Relaxed surfaces of Al2SiO5 (P-1)

Miller indices refer to the conventional cell with roughly a = 5.6 Å, b = 7.1 Å, c = 7.8 Å, alpha = 74.0°, beta = 90.0°, gamma = 78.9°. A slab's termination, or an adsorbate's site, needn't be the most stable one. Unless it was free, the lattice is the bulk crystal's, which may come from another functional.

A (001) slab (16 Al, 40 O and 8 Si atoms), relaxed in r2SCAN:
64
Lattice="5.5721 0 0 1.3739 6.9924 0 0 0 28.3056" pbc="T T F"
O 3.664 3.041 6.987
O 0.932 3.113 6.995
Al 5.145 2.155 7.499
O 0.474 0.492 7.599
Si 2.302 3.43 7.739
O 3.514 0.505 7.972
O 2.172 5.104 8.097
Al 3.358 6.528 8.204
Al 6.254 6.284 8.312
O 4.845 5.157 8.639
O 4.864 2.564 9.29
O 2.298 2.666 9.252
Al 3.522 1.27 9.713
O 1.986 0.091 9.935
Si 4.852 4.096 9.891
O 4.938 0.04 10.033
O 6.193 4.367 10.771
Si 0.709 0.298 10.921
O 3.561 4.33 10.871
Al 2.045 3.176 10.986
O 0.771 1.803 11.543
O 3.343 1.755 11.477
O 2.106 6.206 12.149
O 4.838 6.3 12.467
Al 6.258 5.125 12.623
Al 3.479 4.947 12.655
O 1.959 3.759 12.751
Si 3.441 0.905 12.876
O 4.972 3.868 13.166
Al 0.656 2.37 13.298
O 4.79 1.221 13.732
O 2.159 1.289 13.807
O 3.423 5.324 14.499
O 6.365 5.392 14.574
Al 4.926 4.243 15.007
O 0.61 2.745 15.14
Si 2.141 5.708 15.43
O 3.623 2.854 15.555
Al 4.897 1.488 15.682
Al 2.104 1.666 15.651
O 0.745 0.313 15.839
O 3.476 0.407 16.157
O 4.812 4.81 16.763
O 2.24 4.858 16.828
Al 3.537 3.437 17.32
O 2.021 2.283 17.435
Si 4.873 6.315 17.385
O 4.962 2.246 17.534
O 6.217 6.573 18.273
Si 0.731 2.517 18.414
O 3.596 6.522 18.371
Al 2.06 5.343 18.592
O 6.291 4.049 19.016
O 3.284 3.947 19.054
O 0.737 1.456 19.667
Al 4.901 0.329 19.993
Al 2.225 0.085 20.102
O 3.41 1.509 20.208
O 2.069 6.108 20.334
Si 3.28 3.183 20.567
O 5.109 6.121 20.707
Al 6.009 4.458 20.807
O 4.651 3.5 21.311
O 1.918 3.572 21.319

A (010) slab (16 Al, 40 O and 8 Si atoms), relaxed in r2SCAN:
64
Lattice="5.5721 0 0 -0.0034 7.8509 0 0 0 26.0054" pbc="T T F"
O 2.081 0.898 7.038
O 4.868 1.069 7.039
O 4.873 4.539 7.11
O 2.073 5.282 7.108
Al 4.874 2.777 7.359
Al 2.071 7.042 7.36
O 0.837 2.974 8.213
O 3.333 2.979 8.199
O 0.536 6.845 8.215
O 3.612 6.841 8.205
Si 4.859 0.021 8.257
Si 2.091 1.95 8.252
Al 0.686 4.907 8.288
Al 3.473 4.908 8.267
O 4.848 4.699 9.607
O 2.096 5.102 9.6
O 4.852 0.866 9.671
O 2.099 1.119 9.671
Al 0.693 0.993 10.859
Al 3.477 0.983 11.033
Si 4.821 3.865 11.022
Si 2.108 5.959 10.996
O 0.59 2.94 11.103
O 3.533 2.86 11.143
O 0.775 6.886 11.055
O 3.406 6.954 11.104
O 4.995 0.748 12.199
O 1.987 1.179 12.199
Al 2.019 3.056 12.317
O 2.152 4.906 12.26
O 4.727 4.949 12.256
Al 4.919 6.754 12.262
Al 0.725 0.868 13.689
Al 3.394 5.022 13.744
O 3.586 6.826 13.749
O 0.589 6.869 13.746
O 0.757 2.746 13.806
O 3.322 3.176 13.807
O 2.154 0.984 14.903
O 4.783 1.065 14.863
O 4.907 4.821 14.902
Si 3.495 0.059 14.983
Al 4.839 2.941 14.973
O 1.966 4.889 14.95
Si 0.632 5.816 15.01
Al 2.051 2.932 15.147
O 0.646 2.806 16.335
O 3.464 3.058 16.335
O 0.645 6.673 16.406
O 3.465 7.076 16.398
Si 3.458 3.903 17.749
Al 2.055 6.868 17.718
Al 4.84 6.867 17.739
O 4.983 0.945 17.807
O 1.907 0.95 17.793
Si 0.654 1.975 17.754
O 2.205 4.931 17.79
O 4.701 4.934 17.801
Al 3.442 1.147 18.647
Al 0.67 4.734 18.646
O 0.668 6.494 18.897
O 3.44 7.236 18.896
O 3.448 2.855 18.966
O 0.664 3.026 18.967

A (101) slab (24 Al, 60 O and 12 Si atoms), relaxed in r2SCAN:
96
Lattice="7.126 0 0 1.0894 9.5635 0 0 0 28.0009" pbc="T T F"
O 1.692 2.077 7.072
O 6.211 2.398 7.606
Al 2.974 1.038 7.84
O 4.345 0.012 7.945
Al 2.125 3.465 8.128
O 5.213 4.893 8.051
Al 0.353 1.415 8.284
O 3.719 2.69 8.263
Si 5.238 3.321 8.458
O 2.23 5.096 8.561
O 1.69 0.23 8.706
Al 5.602 6.091 9.228
O 1.082 2.734 9.412
O 1.605 7.496 9.352
Si 6.023 9.345 9.426
O 6.491 0.304 9.46
Si 1.566 5.979 9.739
O 5.783 7.757 9.813
O 7.135 5.412 9.865
O 5.547 3.149 10.077
Al 2.032 8.988 10.173
O 4.131 0.685 10.573
O 4.757 5.6 10.734
Si 1.528 2.544 10.96
O 3.024 3.207 11.066
Al 6.283 4.52 11.227
O 1.551 0.959 11.286
O 2.153 5.793 11.273
O 3.53 8.14 11.254
Al 4.632 2.217 11.434
Al 5.08 7.117 11.776
O 0.483 3.408 11.873
O 1.082 8.474 11.873
Al 3.521 4.74 11.98
Al 2.969 0.077 12.17
O 6.021 1.334 12.382
O 5.153 3.697 12.445
O 6.51 6.052 12.406
Al 2.38 7.331 12.487
O 5.68 8.657 12.566
Si 7.172 9.322 12.812
O 3.457 1.612 13.013
O 3.878 6.274 13.016
Al 6.602 2.827 13.384
O 2.757 4.102 13.604
O 3.195 8.807 13.626
Si 7.083 5.944 13.925
O 1.517 6.469 13.888
O 1.07 2.02 14.113
Si 2.631 2.545 14.076
O 6.957 4.387 14.397
O 7.608 9.246 14.375
Al 3.111 5.662 14.617
O 5.835 2.215 14.985
O 6.257 6.878 14.988
Si 3.631 8.731 15.189
O 5.123 9.395 15.435
Al 0.208 1.158 15.514
O 3.204 2.437 15.595
O 4.56 4.792 15.556
O 3.693 7.155 15.619
Al 6.745 8.412 15.83
Al 6.192 3.749 16.021
O 1.505 0.015 16.127
O 2.104 5.081 16.128
Al 4.634 1.372 16.225
Al 5.082 6.272 16.566
O 6.183 0.349 16.747
O 0.435 2.696 16.728
O 1.036 7.531 16.715
Al 3.431 3.969 16.774
O 6.69 5.282 16.935
Si 1.06 5.945 17.041
O 4.957 2.889 17.267
O 5.583 7.804 17.428
Al 1.646 9.065 17.828
O 4.167 5.34 17.924
O 2.578 3.077 18.136
O 3.931 0.732 18.188
Si 1.021 2.51 18.262
O 3.223 8.185 18.541
O 0.983 0.993 18.649
O 1.506 5.756 18.589
Si 4.78 8.707 18.575
Al 4.112 2.398 18.773
O 8.024 8.259 19.295
O 7.484 3.393 19.44
Si 4.475 5.168 19.543
O 5.995 5.799 19.738
Al 2.234 7.074 19.717
O 4.501 3.596 19.95
Al 7.588 5.024 19.873
O 5.369 8.477 20.056
Al 6.74 7.451 20.161
O 3.502 6.091 20.395
O 0.895 6.412 20.929
